Relaxed structures: Ir(001) on In2O3(0001) (corundum structure)

The metal film is strained to fit the substrate, and the learned potential PET-MAD placed it. DFT then relaxed the substrate's upper half and the film's two nearest planes, with the rest of the film rigid.

The substrate's slab alone (32 In and 48 O atoms), relaxed in r2SCAN+rVV10:
80
Lattice="5.4973 0 0 0 19.0431 0 0 0 26.7259" pbc="T T F"
In 2.747 1.589 5.5
In 5.496 6.35 5.5
In 2.747 11.11 5.5
In 5.496 15.871 5.5
O 0.769 1.693 5.641
O 3.828 3.248 5.644
O 0.897 4.583 5.643
O 3.518 6.454 5.641
O 1.079 8.009 5.644
O 3.646 9.344 5.643
O 0.769 11.215 5.641
O 3.828 12.77 5.644
O 0.897 14.105 5.643
O 3.518 15.975 5.641
O 1.079 17.53 5.644
O 3.646 18.866 5.643
In 0 0.001 6.588
In 2.748 4.762 6.588
In 0 9.523 6.588
In 2.748 14.283 6.588
In 0 3.174 7.047
In 2.749 7.935 7.047
In 0 12.696 7.047
In 2.748 17.457 7.047
O 1.664 0.003 8.082
O 4.664 1.441 8.082
O 1.918 3.316 8.079
O 4.413 4.763 8.082
O 1.915 6.201 8.082
O 4.667 8.077 8.079
O 1.664 9.524 8.082
O 4.664 10.962 8.082
O 1.918 12.838 8.079
O 4.413 14.285 8.082
O 1.915 15.723 8.082
O 4.667 17.598 8.079
In 2.749 1.587 8.978
In 0 6.348 8.978
In 2.749 11.108 8.978
In 0 15.869 8.978
In 5.497 -0.001 9.599
In 2.748 4.76 9.599
In 5.497 9.521 9.599
In 2.748 14.281 9.599
O 3.593 0.143 10.532
O 1.077 1.575 10.532
O 3.573 3.038 10.533
O 0.844 4.904 10.532
O 3.825 6.336 10.532
O 0.824 7.799 10.533
O 3.593 9.665 10.532
O 1.077 11.097 10.532
O 3.573 12.56 10.533
O 0.844 14.425 10.532
O 3.825 15.857 10.532
O 0.824 17.32 10.533
In 5.496 3.172 11.558
In 2.747 7.932 11.558
In 5.496 12.693 11.558
In 2.747 17.454 11.558
In 2.747 1.584 12.024
In 5.495 6.345 12.024
In 2.746 11.106 12.024
In 5.495 15.867 12.024
O 4.599 1.765 12.953
O 1.664 3.098 12.954
O 4.726 4.651 12.953
O 1.85 6.526 12.953
O 4.412 7.858 12.954
O 1.977 9.412 12.953
O 4.599 11.287 12.953
O 1.664 12.619 12.954
O 4.726 14.172 12.953
O 1.85 16.047 12.953
O 4.412 17.38 12.954
O 1.977 18.933 12.953
In 2.746 4.758 13.069
In 5.495 9.519 13.069
In 2.746 14.279 13.069
In 5.495 19.04 13.069

The strained film alone (56 Ir atoms), relaxed in r2SCAN+rVV10:
56
Lattice="5.4973 0 0 0 19.0431 0 0 0 26.7259" pbc="T T F"
Ir 2.636 1.984 15.543
Ir 5.384 1.984 15.543
Ir 2.636 4.705 15.543
Ir 5.385 4.705 15.543
Ir 2.636 7.425 15.543
Ir 5.385 7.425 15.543
Ir 2.636 10.145 15.543
Ir 5.384 10.145 15.543
Ir 2.636 12.866 15.543
Ir 5.385 12.866 15.543
Ir 2.636 15.586 15.543
Ir 5.384 15.586 15.543
Ir 2.636 18.307 15.543
Ir 5.384 18.307 15.543
Ir 1.262 0.624 17.349
Ir 4.011 0.624 17.349
Ir 1.262 3.344 17.349
Ir 4.011 3.344 17.349
Ir 1.262 6.065 17.349
Ir 4.011 6.065 17.349
Ir 1.262 8.785 17.349
Ir 4.011 8.785 17.349
Ir 1.262 11.506 17.349
Ir 4.011 11.506 17.349
Ir 1.262 14.226 17.349
Ir 4.011 14.226 17.349
Ir 1.262 16.947 17.349
Ir 4.011 16.947 17.349
Ir 2.637 1.985 19.272
Ir 5.385 1.985 19.272
Ir 2.637 4.705 19.272
Ir 5.386 4.705 19.272
Ir 2.637 7.426 19.272
Ir 5.386 7.426 19.272
Ir 2.637 10.146 19.272
Ir 5.385 10.146 19.272
Ir 2.637 12.867 19.272
Ir 5.385 12.867 19.272
Ir 2.637 15.587 19.272
Ir 5.385 15.587 19.272
Ir 2.637 18.307 19.272
Ir 5.385 18.307 19.272
Ir 1.262 0.625 21.189
Ir 4.011 0.625 21.189
Ir 1.263 3.345 21.189
Ir 4.011 3.345 21.189
Ir 1.262 6.066 21.189
Ir 4.011 6.066 21.189
Ir 1.262 8.786 21.189
Ir 4.011 8.786 21.189
Ir 1.262 11.506 21.189
Ir 4.011 11.506 21.189
Ir 1.262 14.227 21.189
Ir 4.011 14.227 21.189
Ir 1.262 16.947 21.189
Ir 4.011 16.947 21.189
